Relaxed structures: amorphous SiO2/HfO2 with an oxide layer of 75% Ga and 25% B

Each slab has the added oxide between SiO2 below and HfO2 above. Learned potentials melted, quenched and relaxed it. DFT then relaxed only its middle, for up to 12 steps.

A slab (B2Ga6Hf24O108Si24), relaxed in r2SCAN:
164
Lattice="10.5 0 0 0 10.5 0 0 0 30" pbc="T T F"
O 4.485 0.013 5.473
O 4.401 7.62 5.536
O 4.502 2.638 6.019
O 2.312 8.982 6.113
Si 3.951 9.093 6.072
O 3.802 5.15 6.215
Si 5.057 1.201 6.47
O 6.688 1.162 6.635
O 2.048 3.235 6.847
Si 4.222 6.594 6.816
Si 3.596 3.694 6.864
O 0.42 6.954 7.25
Si 1.615 8.083 7.322
O 8.996 0.065 7.522
O 10.227 4.294 7.473
O 4.698 9.013 7.536
O 5.656 6.439 7.559
O 8.428 6.353 7.748
O 2.917 7.122 7.731
Si 0.862 3.185 7.947
Si 7.608 0.792 7.951
O 4.47 0.941 7.987
Si 9.959 5.845 7.989
O 0.477 1.61 8.13
O 0.916 9.347 8.123
Si 10.395 0.1 8.384
O 4.059 3.789 8.411
Si 6.963 6.134 8.451
O 6.933 4.547 8.741
Si 5.059 10.08 8.683
O 8.03 2.126 8.822
O 6.671 10.283 8.85
O 1.39 3.783 9.374
O 10.249 5.867 9.576
Si 7.21 3.238 9.68
O 7.059 7.079 9.729
Si 4.481 3.849 9.945
O 9.938 10.407 9.911
O 5.709 2.789 10.093
O 4.503 9.654 10.141
Si 0.777 4.91 10.362
O 4.842 5.408 10.363
O 1.899 5.845 11.045
O 3.422 3.456 11.087
O 7.911 3.543 11.128
Si 7.529 7.282 11.253
O 8.566 8.479 11.303
Si 9.512 9.826 11.35
O 10.492 4.162 11.548
O 3.889 1.039 11.762
Si 4.411 10.015 11.754
Si 5.1 5.939 11.878
O 8.231 5.975 11.94
O 6.045 7.241 11.986
O 8.603 0.4 12.083
O 0.42 9.419 12.061
Si 3.189 2.358 12.25
O 1.589 2.223 12.428
Si 7.639 4.546 12.367
O 3.129 9.195 12.387
O 5.947 4.65 12.539
Si 2.214 6.01 12.63
O 5.782 9.923 12.575
Si 0.682 3.505 12.846
O 3.814 6.127 12.795
Si 1.643 8.93 12.983
O 1.518 7.326 13.192
O 1.714 4.676 13.437
Hf 7.363 0.243 13.639
O 3.762 2.881 13.676
O 6.509 1.924 13.937
O 10.089 3.118 13.883
O 7.788 4.16 13.931
Ga 5.527 3.396 14.091
O 1.395 9.598 14.466
O 8.647 8.441 14.632
O 9.253 0.495 14.668
O 9.472 5.649 15.046
Ga 10.205 1.904 15.238
Ga 10.066 9.39 15.3
Si 8.469 4.418 15.408
O 1.549 1.868 15.528
O 4.798 4.342 15.461
O 6.781 10.069 15.519
Hf 2.845 3.445 15.715
O 4.198 9.108 15.81
O 0.457 7.374 15.879
B 10.059 6.361 16.044
Ga 7.423 8.374 15.986
O 5.893 7.349 16.105
B 4.583 7.783 16.117
O 4.037 1.32 16.16
O 9.103 3.112 16.228
Hf 2.368 10.484 16.168
Ga 5.331 0.015 16.417
O 1.365 4.543 16.391
O 3.7 6.738 16.355
O 7.304 4.75 16.475
O 0.261 10.463 16.735
Ga 1.995 7.143 16.953
O 9.675 5.995 17.335
Hf 5.39 4.988 17.352
O 2.201 8.894 17.37
O 3.501 3.601 17.585
O 8.341 8.46 17.574
O 8.272 0.94 17.905
O 5.948 3.171 17.897
O 2.491 0.728 18.118
Hf 8.01 2.796 18.143
O 5.629 0.431 18.204
Hf 0.683 4.723 18.324
Hf 4.201 1.906 18.498
O 4.541 8.443 18.504
O 1.71 6.345 18.555
Hf 0.042 0.536 18.702
O 6.752 6.222 18.654
Hf 8.59 6.987 18.829
O 10.019 2.701 18.929
Hf 2.899 9.336 19.27
O 4.37 5.505 19.443
Hf 7.186 0.157 19.628
O 0.864 9.22 19.613
O 9.769 5.463 19.701
Hf 5.333 7.272 19.842
O 7.122 2.23 19.907
O 1.671 3.92 19.892
O 9.133 10.436 20.002
O 4.323 2.883 20.242
O 3.845 0.333 20.331
O 1.229 1.066 20.308
O 6.87 8.694 20.299
O 9.306 7.763 20.65
Hf 3.272 4.605 20.923
O 3.609 8.046 20.859
Hf 0.506 2.706 21.176
Hf 0.015 6.189 21.534
Hf 10.423 9.632 21.496
Hf 5.791 2.649 21.613
O 6.308 6.514 21.561
O 6.592 0.594 21.672
O 2.047 5.964 21.817
Hf 2.951 0.873 22.052
O 10.141 4.298 22.098
Hf 7.813 7.916 22.133
O 10.099 1.13 22.195
O 2.199 2.801 22.224
O 4.833 4.425 22.326
O 7.621 3.005 22.39
O 1.665 9.928 22.355
O 0.579 7.839 22.603
Hf 2.67 7.997 22.607
O 8.877 6.338 22.84
O 8.755 9.595 22.751
O 4.667 1.616 22.876
Hf 8.389 1.254 23.31
Hf 5.474 6.138 23.349
O 3.787 9.729 23.308
Hf 5.707 10.181 23.289
Hf 8.513 4.381 23.524
O 6.272 8.209 23.459
O 3.72 6.87 23.851
O 6.859 5.139 24.323
O 9.111 2.725 24.429
O 6.947 0.562 24.48

A slab (B2Ga6Hf24O108Si24), relaxed in r2SCAN:
164
Lattice="10.5 0 0 0 10.5 0 0 0 29" pbc="T T F"
O 0.985 2.749 5.411
O 1.237 5.369 5.537
O 4.037 5.784 5.609
O 2.121 0.061 5.785
O 10.129 0.573 5.786
O 2.299 7.861 5.763
O 9.185 4.072 5.994
Si 1.067 1.28 6.12
Si 0.334 4.105 6.108
O 6.572 4.59 6.096
Si 2.515 6.272 6.086
O 8.583 8.67 6.09
O 7.373 2.01 6.173
O 6.233 7.219 6.157
Si 5.492 5.781 6.423
Si 7.741 3.559 6.624
O 6.373 9.893 6.63
Si 1.964 9.177 6.66
Si 9.562 9.841 6.698
Si 7.108 8.425 6.789
Si 7.122 0.737 7.188
O 0.416 9.106 7.21
O 8.574 0.166 7.715
O 1.441 1.63 7.689
O 0.587 4.054 7.709
O 2.531 6.176 7.703
O 5.068 5.57 7.983
O 2.905 9.26 7.986
O 7.752 3.458 8.28
O 3.155 3.699 8.253
O 7.347 8.009 8.349
O 6.284 1.317 8.444
Si 1.657 3.068 8.425
Si 3.575 5.255 8.537
O 5.098 8.912 9.18
Si 7.234 2.338 9.357
Si 3.581 9.379 9.453
Si 6.541 8.459 9.688
O 1.279 2.866 9.963
O 3.131 5.687 10.023
O 8.453 1.485 10.061
O 3.402 0.248 10.278
O 7.232 9.731 10.376
O 6.405 3.118 10.492
O 3.023 8.291 10.52
O 9.854 9.524 10.566
Si 8.563 0.019 10.787
O 0.798 7.111 10.804
O 6.477 7.285 10.791
Si 2.409 6.876 10.883
Si 1.37 2.862 11.543
Si 10.271 8.206 11.495
Si 6.409 4.036 11.819
O 7.561 5.153 11.811
O 8.906 7.408 11.808
O 4.979 4.769 11.944
Si 7.442 6.766 12.001
Ga 3.268 0.44 12.079
O 2.544 3.837 12.07
O 1.713 1.457 12.321
O 0.004 3.203 12.323
O 8.468 0.316 12.372
O 2.9 6.422 12.374
O 4.855 1.215 12.568
Si 3.543 4.947 12.639
O 0.438 8.79 12.832
O 6.624 3.097 13.132
O 6.815 7.107 13.451
O 2.999 9.9 13.635
Si 5.801 1.831 13.664
Si 8.441 0.114 13.957
Hf 0.429 2.395 14.072
Ga 1.627 8.682 14.139
O 3.707 4.75 14.253
O 6.932 0.798 14.377
O 8.423 9.127 14.514
O 9.604 1.062 14.572
O 2.117 7.153 14.915
O 10.47 4.087 14.951
O 2.248 2.035 15.069
O 4.997 2.048 15.095
Ga 2.959 0.293 15.298
Hf 7.284 7.663 15.284
O 8.782 6.32 15.502
Ga 3.606 3.243 15.743
Hf 3.507 6.207 15.73
O 5.119 7.394 15.784
O 1.528 9.673 15.812
Si 9.399 4.888 15.86
Ga 6.036 0.656 16.131
O 8.186 3.838 16.169
O 6.672 9.408 16.412
O 4.325 10.335 16.416
O 4.978 4.345 16.477
O 2.379 4.611 16.514
O 10.158 4.877 17.39
O 6.894 1.616 17.53
Ga 1.492 8.806 17.456
O 3.05 2.346 17.616
O 6.764 7.063 17.601
O 0.147 7.611 17.633
O 3.158 7.687 17.624
Hf 5.264 8.583 17.598
O 10.208 2.296 17.825
B 5.195 4.45 17.788
Hf 1.384 3.593 17.9
Hf 8.324 3.362 18.04
O 6.424 4.234 18.405
O 4.316 5.061 18.641
O 1.584 10.334 18.631
O 4.725 10.228 18.916
O 7.001 9.36 18.991
O 9.299 9.797 18.979
Hf 10.324 6.351 19.052
B 8.28 8.938 19.143
Hf 3.258 1.099 19.154
O 1.521 5.092 19.195
Hf 6.483 0.84 19.328
Hf 10.379 0.911 19.27
O 8.57 5.068 19.289
Hf 6.791 6.099 19.258
Hf 3.125 6.499 19.342
O 8.396 1.977 19.714
O 1.497 2.244 19.75
O 5.011 7.407 19.696
O 8.494 7.636 19.669
O 4.962 2.12 19.8
O 1.451 7.535 19.853
O 3.221 1.023 21.413
O 6.731 1.027 21.41
O 10.232 1.026 21.406
O 3.219 6.275 21.415
O 6.729 6.28 21.41
O 10.226 6.279 21.417
O 3.224 3.547 21.613
O 6.727 3.551 21.603
O 10.225 3.554 21.604
O 3.234 8.8 21.61
O 6.734 8.803 21.601
O 10.237 8.801 21.609
Hf 1.473 2.433 21.896
Hf 4.977 2.436 21.898
Hf 8.478 2.435 21.892
Hf 1.483 7.684 21.903
Hf 4.983 7.687 21.896
Hf 8.483 7.686 21.897
Hf 3.225 5.019 22.998
Hf 6.728 5.021 22.992
Hf 10.226 5.019 22.998
Hf 3.235 10.269 22.998
Hf 6.736 10.269 22.993
Hf 10.236 10.272 22.994
O 1.478 1.058 23.367
O 4.98 1.06 23.366
O 8.487 1.06 23.361
O 1.471 3.867 23.425
O 4.979 3.871 23.423
O 8.475 3.87 23.421
O 1.477 6.308 23.375
O 4.976 6.31 23.364
O 8.474 6.312 23.37
O 1.488 9.116 23.43
O 4.989 9.119 23.424
O 8.483 9.119 23.422

A slab (B2Ga6Hf24O108Si24), relaxed in r2SCAN:
164
Lattice="10.5 0 0 0 10.5 0 0 0 29" pbc="T T F"
O 5.09 1.649 5.512
O 2.459 2.173 5.527
O 3.092 10.142 5.494
O 7.808 2.2 5.777
O 2.63 7.328 5.801
Si 3.602 1.123 5.997
O 6.095 4.151 6.038
O 10.441 2.784 6.092
Si 6.279 2.517 6.229
O 2.141 4.635 6.185
O 0.182 6.115 6.247
O 9.418 0.23 6.255
Si 3.26 8.761 6.345
Si 1.507 3.139 6.424
Si 9.194 1.832 6.553
Si 1.749 6.162 6.577
O 4.846 8.746 6.568
O 8.343 5.433 6.684
O 9.32 8.074 6.812
Si 6.777 5.261 7.029
O 6.265 6.781 6.984
O 7.219 9.412 7.107
Si 9.443 6.507 7.183
Si 8.832 9.543 7.208
Si 6.088 8.315 7.474
O 3.617 1.126 7.628
O 6.202 2.205 7.827
O 2.619 8.9 7.822
O 1.699 2.822 8.019
O 8.988 1.961 8.178
O 1.749 6.509 8.185
O 6.53 4.688 8.529
Si 3.077 2.262 8.655
O 9.324 9.931 8.706
O 4.138 3.494 8.755
O 9.465 6.393 8.815
Si 5.746 3.326 8.906
Si 2.61 7.685 8.897
O 5.972 8.357 9.107
O 3.969 6.852 9.211
Si 9.554 0.905 9.319
O 0.627 1.138 9.443
Si 5.233 7.33 10.096
O 2.905 1.795 10.187
O 1.86 8.156 10.273
O 6.231 2.936 10.368
Si 9.114 6.279 10.378
Si 1.381 1.827 10.714
O 8.602 4.807 10.786
O 9.127 0.836 10.911
O 8.139 7.431 10.918
O 0.831 3.302 11.043
O 5.75 5.939 10.966
O 0.066 6.456 11.251
Ga 6.979 4.206 11.375
O 4.864 8.05 11.517
Si 0.923 7.879 11.57
O 10.288 9.05 11.834
O 1.15 0.749 11.892
Si 10.117 0.216 12.087
Ga 0.173 4.452 12.218
Si 5.205 6.702 12.389
Ga 8.213 8.169 12.562
O 7.451 9.729 12.803
O 1.808 7.654 12.91
O 6.255 3.927 12.989
O 3.897 6.062 13.026
O 9.291 4.451 13.344
O 6.524 6.841 13.324
O 1.448 5.14 13.401
O 9.735 0.643 13.57
O 4.203 2.269 13.685
Si 2.454 6.375 13.717
O 6.824 1.473 13.918
Si 5.777 2.701 13.923
O 1.464 2.663 13.984
O 9.181 7.596 13.979
Si 6.923 10.361 14.197
Ga 8.896 5.757 14.494
O 5.405 9.902 14.498
Si 2.902 2.186 14.63
B 6.346 6.594 14.771
Hf 0.318 1.318 15.13
O 2.408 0.762 15.234
O 2.454 6.248 15.327
O 5.179 6.982 15.261
O 5.717 3.293 15.434
O 7.373 6.045 15.411
Hf 0.997 4.471 15.463
O 7.877 9.885 15.497
O 10.217 6.089 15.739
Ga 4.794 8.715 15.673
O 10.154 3.082 15.799
O 0.328 9.861 15.81
O 2.882 3.282 15.884
Hf 9.716 8.299 15.928
O 3.042 8.616 16.111
B 6.41 3.036 16.548
O 6.825 1.769 16.985
O 5.763 8.927 17.235
O 0.953 1.4 17.324
O 0.783 7.956 17.342
Hf 2.151 10.041 17.307
O 6.793 4.075 17.367
Hf 2.623 6.906 17.413
O 1.528 4.867 17.456
Hf 7.338 10.169 17.606
O 8.838 8.754 17.715
O 3.452 0.911 17.868
Hf 2.747 2.733 17.884
O 4.389 6.382 18.149
Ga 7.835 2.659 18.403
O 8.665 0.904 18.58
O 3.216 8.626 18.569
O 9.504 3.304 18.734
O 4.075 3.76 18.74
Hf 5.66 4.845 18.991
O 9.375 6.316 18.982
Hf 0.003 1.415 19.085
Hf 0.188 4.892 19.067
Hf 10.3 8.037 19.11
Hf 5.175 8.206 19.068
O 0.87 10.022 19.232
O 6.575 9.761 19.438
O 1.409 2.979 19.498
O 1.41 6.626 19.478
O 6.453 6.643 19.578
O 6.698 3.186 19.67
O 0.133 1.311 21.181
O 5.383 1.306 21.193
O 0.129 4.806 21.181
O 5.378 4.8 21.195
O 0.131 8.308 21.183
O 5.38 8.296 21.194
O 2.662 1.305 21.377
O 7.911 1.303 21.387
O 2.658 4.809 21.379
O 7.905 4.801 21.395
O 2.66 8.308 21.379
O 7.909 8.303 21.39
Hf 1.545 3.057 21.66
Hf 6.794 3.051 21.681
Hf 1.544 6.558 21.663
Hf 6.794 6.552 21.681
Hf 1.545 10.057 21.663
Hf 6.797 10.053 21.677
Hf 4.128 1.304 22.774
Hf 9.386 1.304 22.772
Hf 4.127 4.805 22.775
Hf 9.386 4.802 22.773
Hf 4.127 8.304 22.775
Hf 9.384 8.304 22.773
O 0.181 3.057 23.139
O 0.18 6.555 23.14
O 0.179 10.059 23.138
O 5.423 10.053 23.144
O 2.982 3.056 23.19
O 5.424 3.051 23.154
O 8.239 3.051 23.206
O 5.425 6.549 23.154
O 2.982 6.558 23.194
O 8.24 6.555 23.203
O 2.981 10.056 23.197
O 8.238 10.055 23.203

A slab (B2Ga6Hf24O108Si24), relaxed in r2SCAN:
164
Lattice="10.5 0 0 0 10.5 0 0 0 29" pbc="T T F"
O 4.387 8.602 5.403
O 2.157 7.042 5.543
O 7.006 9.18 5.568
O 1.742 9.541 5.621
O 4.971 0.527 5.813
O 9.665 8.575 5.83
Si 2.89 8.423 5.978
Si 5.517 9.542 6.12
O 10.315 5.756 6.223
O 5.868 2.868 6.258
O 2.182 4.626 6.282
O 7.888 6.806 6.327
O 10.125 0.453 6.351
O 8.047 4.34 6.427
Si 8.16 8.385 6.402
Si 0.329 9.527 6.441
Si 1.388 6 6.52
O 3.144 2.26 6.566
Si 4.702 1.822 6.724
O 0.4 2.81 6.741
Si 8.85 5.644 6.891
Si 1.938 3.24 7.045
Si 7.188 3.207 7.149
Si 9.874 1.693 7.322
O 8.286 2.009 7.305
O 3.113 8.473 7.595
O 5.635 9.435 7.733
O 8.072 8.752 7.996
O 0.643 9.047 7.978
O 1.496 6.551 8.052
O 4.987 1.571 8.317
O 8.966 5.626 8.515
Si 1.843 8.073 8.52
O 1.97 3.516 8.63
O 6.578 3.609 8.619
O 10.328 1.296 8.807
Si 6.776 9.222 8.86
Si 5.46 2.707 9.382
O 7.265 0.066 9.616
O 4.189 3.552 9.85
Si 2.654 3.101 10.02
O 2.246 8.283 10.032
O 6.149 8.283 10.041
O 2.221 1.524 10.147
Si 9.159 5.316 10.094
Si 0.618 1.195 10.221
O 8.602 3.816 10.404
O 0.201 5.482 10.593
O 5.913 1.984 10.736
O 0.378 10.273 10.894
Si 6.879 0.743 11.029
O 8.305 6.345 11.005
O 0 2.301 11.217
O 2.13 3.86 11.319
Si 9.012 2.773 11.575
Si 2.595 7.912 11.56
Si 5.721 8.581 11.586
O 8.153 1.408 11.74
Si 1.348 5.193 11.722
O 2.482 6.332 11.741
O 4.155 8.314 11.887
O 9.19 8.667 11.851
O 6.137 10.115 11.942
Si 8.366 7.339 12.271
Si 0.078 9.461 12.258
O 6.67 7.568 12.527
O 1.448 8.577 12.483
O 9.015 3.563 12.972
O 0.67 5.101 13.187
O 4.761 4.845 13.552
O 9.032 6.853 13.625
O 10.337 10.244 13.621
Si 10.298 3.941 13.909
Ga 5.673 6.285 13.998
O 0.745 2.689 14.107
O 5.894 2.821 14.107
B 4.766 3.644 14.25
O 3.983 0.439 14.71
Ga 0.184 1.101 14.737
Ga 5.725 1.187 14.827
O 3.703 3.291 15.036
O 5.093 7.699 14.971
O 7.067 5.848 15.13
O 6.48 10.066 15.164
O 9.565 4.456 15.301
O 9.043 1.394 15.564
Hf 9.072 6.576 15.601
Ga 3.127 1.818 15.916
Hf 4.412 9.307 15.909
O 1.454 1.001 16.093
O 8.046 8.234 16.209
O 6.844 1.63 16.467
Hf 8.215 3.17 16.455
Hf 8.019 10.286 16.513
O 4.572 5.832 16.681
O 2.703 8.729 16.73
Hf 6.359 6.803 16.804
O 10.428 7.165 17.038
O 4.344 0.938 17.105
O 8.219 5.84 17.334
O 10.094 10.133 17.423
O 5.603 8.584 17.461
O 2.259 2.748 17.72
O 6.657 3.573 17.741
O 9.572 2.727 17.818
Hf 1.029 8.706 17.777
Hf 0.748 1.37 18.021
B 4.398 5.785 18.002
Hf 5.713 1.605 18.327
O 7.18 0.026 18.373
O 3.273 5.527 18.69
O 5.634 6.027 18.706
O 1.849 10.343 18.893
Hf 9.538 6.572 18.957
O 0.404 4.938 19.141
Hf 2.264 3.983 19.269
Hf 6.219 8.999 19.38
Hf 6.517 4.374 19.548
O 0.642 7.764 19.539
O 4.887 0.177 19.604
O 4.68 2.982 19.592
Ga 9.531 3.595 19.576
O 7.902 7.833 19.666
O 0.781 2.446 19.837
O 8.322 5.162 19.776
Ga 3.323 9.73 19.793
O 7.82 2.652 19.901
O 4.371 8.161 19.87
O 6.181 3.848 21.486
O 2.679 3.851 21.487
O 9.679 3.851 21.486
O 2.686 9.097 21.482
O 6.181 9.1 21.485
O 9.687 9.102 21.482
O 2.682 1.323 21.673
O 6.178 1.323 21.677
O 9.68 1.325 21.68
O 2.68 6.572 21.683
O 6.184 6.57 21.674
O 9.676 6.574 21.681
Hf 0.931 2.441 21.966
Hf 4.429 2.442 21.968
Hf 7.928 2.44 21.968
Hf 0.929 7.688 21.965
Hf 4.433 7.688 21.967
Hf 7.93 7.69 21.965
Hf 2.677 5.102 23.073
Hf 6.18 5.104 23.07
Hf 9.675 5.103 23.071
Hf 2.683 10.353 23.064
Hf 6.179 10.355 23.069
Hf 9.682 10.353 23.066
O 0.928 3.807 23.442
O 4.427 3.81 23.443
O 7.928 3.81 23.441
O 0.934 9.057 23.437
O 4.434 9.06 23.439
O 7.934 9.063 23.434
O 0.934 0.999 23.489
O 4.428 1.003 23.496
O 7.928 1.003 23.495
O 0.924 6.249 23.495
O 4.433 6.251 23.494
O 7.926 6.255 23.501

A slab (B2Ga6Hf24O108Si24), relaxed in r2SCAN:
164
Lattice="10.5 0 0 0 10.5 0 0 0 29" pbc="T T F"
O 2.104 0.169 5.518
O 1.002 2.716 5.456
O 2.278 7.878 5.477
O 9.487 4.816 5.573
O 1.642 5.239 5.584
O 3.65 2.209 5.721
O 10.461 9.365 5.78
Si 0.465 4.179 5.998
Si 2.14 1.703 6.07
Si 1.547 9.244 6.059
O 7.857 9.764 6.126
O 6.905 5.936 6.221
O 4.192 6.049 6.163
Si 2.596 6.413 6.182
O 9.032 7.354 6.163
O 5.622 3.816 6.32
Si 8.516 5.862 6.434
O 6.033 1.217 6.492
Si 9.152 8.893 6.592
Si 4.952 2.414 6.668
Si 5.515 5.344 6.835
Si 6.982 0.121 7.195
O 0.287 3.91 7.588
O 2.01 1.713 7.706
O 2.138 6.531 7.737
O 1.738 9.137 7.663
O 8.753 5.523 7.998
O 6.092 9.52 8.024
O 8.085 0.843 8.178
O 4.447 2.524 8.219
O 9.304 9.105 8.227
O 5.449 5.414 8.471
O 3.814 0.083 8.586
Si 2.284 7.912 8.56
Si 3.244 1.565 8.749
Si 9.769 4.477 8.688
O 3.886 8.082 8.808
Si 4.805 9.402 8.995
Si 8.91 10.408 9.257
O 8.767 3.497 9.479
O 0.214 5.139 9.822
O 1.375 7.803 9.88
O 10.345 0.21 10.021
Si 5.314 5.085 10.052
O 2.966 1.953 10.264
O 7.851 0.108 10.537
O 5.435 9.102 10.47
O 6.855 5.169 10.585
O 4.138 6.045 10.617
O 4.802 3.7 10.714
Si 7.997 4.042 10.823
O 5.411 1.21 10.998
Si 4.243 2.309 11.223
O 7.408 2.7 11.389
Si 0.152 4.91 11.421
Si 6.985 1.162 11.475
Si 1.223 7.698 11.478
Si 0.278 0.007 11.601
O 9.107 4.64 11.842
O 1.111 3.727 11.877
O 0.301 8.93 11.955
O 1.746 0.577 12.128
O 0.571 6.338 12.074
Si 3.849 6.585 12.115
O 2.729 7.776 12.054
Si 5.603 8.791 12.052
O 9.834 0.891 12.522
O 5.226 7.285 12.505
O 7.123 8.8 12.611
O 3.587 2.172 12.742
Ga 1.612 2.373 12.873
O 4.728 9.821 12.863
O 7.034 0.934 13.068
Ga 3.347 0.292 13.244
O 3.448 5.515 13.234
Ga 8.628 0.718 13.829
O 8.76 7.204 13.792
Si 7.575 8.242 14.066
O 1.292 2.208 14.639
O 1.373 7.497 14.734
O 8.301 9.61 14.764
O 9.365 2.099 14.915
Hf 10.094 6.345 14.944
O 2.915 10.394 14.907
O 1.076 4.987 15.061
Hf 2.85 5.796 15.086
O 6.478 7.751 15.162
B 0.202 2.297 15.376
O 8.791 4.922 15.527
Hf 1.973 9.009 15.805
O 3.691 7.491 16.002
O 0.252 10.102 16.034
O 4.051 4.627 16.179
Hf 8.503 3.314 16.438
O 9.767 7.535 16.564
O 0.095 2.716 16.738
Hf 9.004 9.69 16.718
O 6.527 2.921 16.797
O 7.945 1.048 16.921
Hf 5.534 7.437 16.918
B 6.64 1.519 16.962
O 5.517 0.837 17.141
O 6.49 5.693 17.585
O 7.101 8.734 17.598
Hf 5.009 4.155 17.829
O 1.75 8.648 17.824
O 1.038 5.473 18.012
Ga 0.245 3.804 18.254
O 8.925 4.042 18.323
O 4.515 8.668 18.343
Hf 0.151 7.391 18.374
O 4.089 5.84 18.608
O 9.582 9.216 18.623
Ga 5.421 10.278 18.587
O 3.477 3.292 18.913
Hf 7.554 5.352 19.349
O 3.897 0.378 19.442
O 9.101 6.8 19.444
Hf 2.511 5.224 19.456
Hf 7.838 8.619 19.503
Hf 2.777 9.125 19.457
Ga 2.683 1.759 19.682
O 6.273 3.901 19.692
O 1.179 3.453 19.809
O 1.505 0.184 19.875
O 6.574 7.078 19.933
O 1.624 7.15 19.911
O 6.7 10.292 19.865
O 7.792 1.827 21.54
O 7.795 5.334 21.543
O 7.793 8.825 21.547
O 2.545 1.831 21.552
O 2.548 5.328 21.559
O 2.545 8.824 21.552
O 0.021 1.829 21.742
O 5.265 1.819 21.74
O 0.022 5.326 21.746
O 5.271 5.322 21.749
O 0.02 8.827 21.74
O 5.269 8.82 21.747
Hf 1.137 0.076 22.032
Hf 6.383 0.072 22.029
Hf 1.139 3.577 22.041
Hf 6.382 3.571 22.024
Hf 1.139 7.077 22.037
Hf 6.388 7.072 22.034
Hf 3.801 1.819 23.137
Hf 9.048 1.826 23.126
Hf 3.804 5.319 23.142
Hf 9.049 5.326 23.129
Hf 3.801 8.818 23.137
Hf 9.052 8.826 23.129
O 2.509 0.076 23.503
O 7.757 0.082 23.498
O 2.509 3.571 23.515
O 7.757 3.578 23.492
O 2.509 7.078 23.514
O 7.758 7.077 23.508
O 4.952 0.069 23.562
O 10.198 0.076 23.555
O 4.953 3.566 23.559
O 10.197 3.575 23.561
O 4.953 7.068 23.564
O 10.198 7.078 23.555

A slab (B2Ga6Hf24O108Si24), relaxed in r2SCAN:
164
Lattice="10.5 0 0 0 10.5 0 0 0 29" pbc="T T F"
O 3.56 4.599 5.387
O 1.228 3.155 5.59
O 6.222 5.467 5.641
O 5.62 2.829 5.713
O 1.014 5.761 5.74
O 0.452 0.403 5.984
Si 5.069 4.354 6.033
Si 2.032 4.522 6.039
O 6.392 0.08 6.098
O 8.871 6.285 6.055
O 6.923 8.059 6.162
O 0.21 8.219 6.245
Si 7.275 6.494 6.396
Si 10.4 6.647 6.541
Si 0.953 1.858 6.551
Si 6.131 1.59 6.665
Si 10.399 9.663 6.917
Si 7.186 9.444 6.977
O 8.786 9.761 7.088
O 2.431 1.623 7.16
O 7.603 1.926 7.224
O 10.278 2.245 7.605
O 4.848 4.446 7.64
O 2.263 4.556 7.651
O 5.017 1.381 7.819
O 8.531 4.134 7.98
O 7.056 6.276 7.988
Si 8.781 2.547 8.112
O 0.083 6.417 8.151
Si 3.51 1.493 8.353
O 0.661 9.747 8.363
O 6.623 9.384 8.512
Si 3.548 4.322 8.61
Si 7.683 5.137 8.919
O 3.064 0.186 9.162
O 3.448 2.837 9.257
Si 1.659 10.037 9.613
O 8.775 2.202 9.684
Si 10.235 6.25 9.72
O 6.491 4.432 9.76
O 3.912 5.259 9.878
O 8.732 5.735 9.968
Si 6.598 9.712 10.095
O 6.81 0.771 10.435
O 0.811 5.254 10.421
O 10.273 7.642 10.535
O 2.05 8.737 10.515
O 0.84 0.537 10.581
Si 5.335 5.162 10.653
O 7.634 8.649 10.829
O 5.802 6.649 10.945
Si 8.045 1.641 11.005
O 5.34 9.171 11.03
Si 0.944 8.116 11.536
Si 6.342 7.989 11.617
O 9.04 0.679 11.832
Si 0.121 0.377 12.026
O 7.606 2.84 12.001
Si 1.204 5.229 12.011
O 5.378 4.344 12.066
O 2.516 4.36 12.268
O 1.434 6.837 12.417
O 0.402 9.313 12.517
Si 6.818 4.013 12.783
O 10.493 4.59 12.881
O 7.72 5.366 12.897
O 0.74 1.435 13.041
O 6.634 7.725 13.182
O 4.18 2.181 13.646
Ga 0.195 3.031 13.696
Ga 3.263 3.733 13.771
Si 7.699 6.678 13.886
O 9.102 7.38 14.166
O 6.415 3.613 14.296
B 3.992 1.123 14.418
O 4.633 10.421 14.427
O 3.656 5.256 14.746
O 1.744 3.05 14.833
O 9.335 2.531 14.856
O 9.705 10.203 14.926
O 2.005 8.621 15.082
Hf 10.447 8.373 15.233
O 7.068 6.194 15.319
Ga 2.563 6.737 15.45
O 2.98 1.09 15.455
B 1.816 1.835 15.473
Ga 7.511 2.934 15.508
Ga 5.306 5.793 15.466
O 4.364 7.482 15.503
O 7.623 1.049 15.704
Si 9.409 1.078 15.688
O 0.767 6.377 15.703
Hf 3.78 9.356 15.849
O 0.745 1.314 16.15
O 5.475 4.595 16.926
O 8.018 3.599 17.083
O 10.191 8.887 17.191
O 5.358 9.599 17.316
O 9.248 1.027 17.411
O 2.362 4.618 17.411
O 2.583 7.188 17.509
Hf 7.11 0.399 17.597
O 5.514 1.614 17.573
O 9.155 6.495 17.586
Hf 0.721 5.654 17.663
O 2.589 10.086 17.655
O 5.802 6.788 17.783
Hf 7.426 5.455 17.857
Hf 0.6 0.17 18.052
Hf 3.99 5.481 18.092
Ga 4.197 0.318 18.414
O 10.293 4.119 18.422
O 7.645 9.219 18.653
Hf 9.359 7.963 19.017
Hf 9.139 2.761 19.064
Hf 5.688 2.895 19.221
Hf 5.865 8.165 19.16
Hf 2.431 8.27 19.233
O 7.441 1.431 19.377
O 7.421 4.117 19.39
O 0.641 6.746 19.425
O 0.256 1.474 19.48
O 4.362 4.249 19.476
O 0.599 9.275 19.464
O 4.169 9.314 19.549
O 7.596 6.838 19.596
O 4 6.856 19.639
O 4.152 1.554 19.683
O 2.312 7.905 21.247
O 5.806 7.909 21.247
O 2.296 2.656 21.254
O 5.799 2.66 21.251
O 9.29 2.663 21.255
O 9.298 7.91 21.253
O 2.301 0.13 21.443
O 5.805 0.133 21.442
O 9.303 0.132 21.445
O 2.305 5.378 21.446
O 5.805 5.381 21.449
O 9.305 5.384 21.457
Hf 0.552 1.246 21.736
Hf 4.053 1.247 21.731
Hf 7.553 1.252 21.734
Hf 0.557 6.494 21.736
Hf 4.056 6.496 21.733
Hf 7.553 6.5 21.739
Hf 2.303 3.91 22.839
Hf 5.801 3.91 22.839
Hf 9.3 3.911 22.843
Hf 2.307 9.158 22.832
Hf 5.806 9.162 22.831
Hf 9.304 9.163 22.837
O 0.547 2.614 23.209
O 4.052 2.616 23.206
O 7.546 2.618 23.212
O 0.562 7.864 23.203
O 4.06 7.867 23.204
O 7.55 7.869 23.211
O 0.557 5.056 23.269
O 4.051 5.06 23.265
O 7.551 5.061 23.268
O 0.555 10.305 23.262
O 4.054 10.309 23.256
O 7.556 10.312 23.259
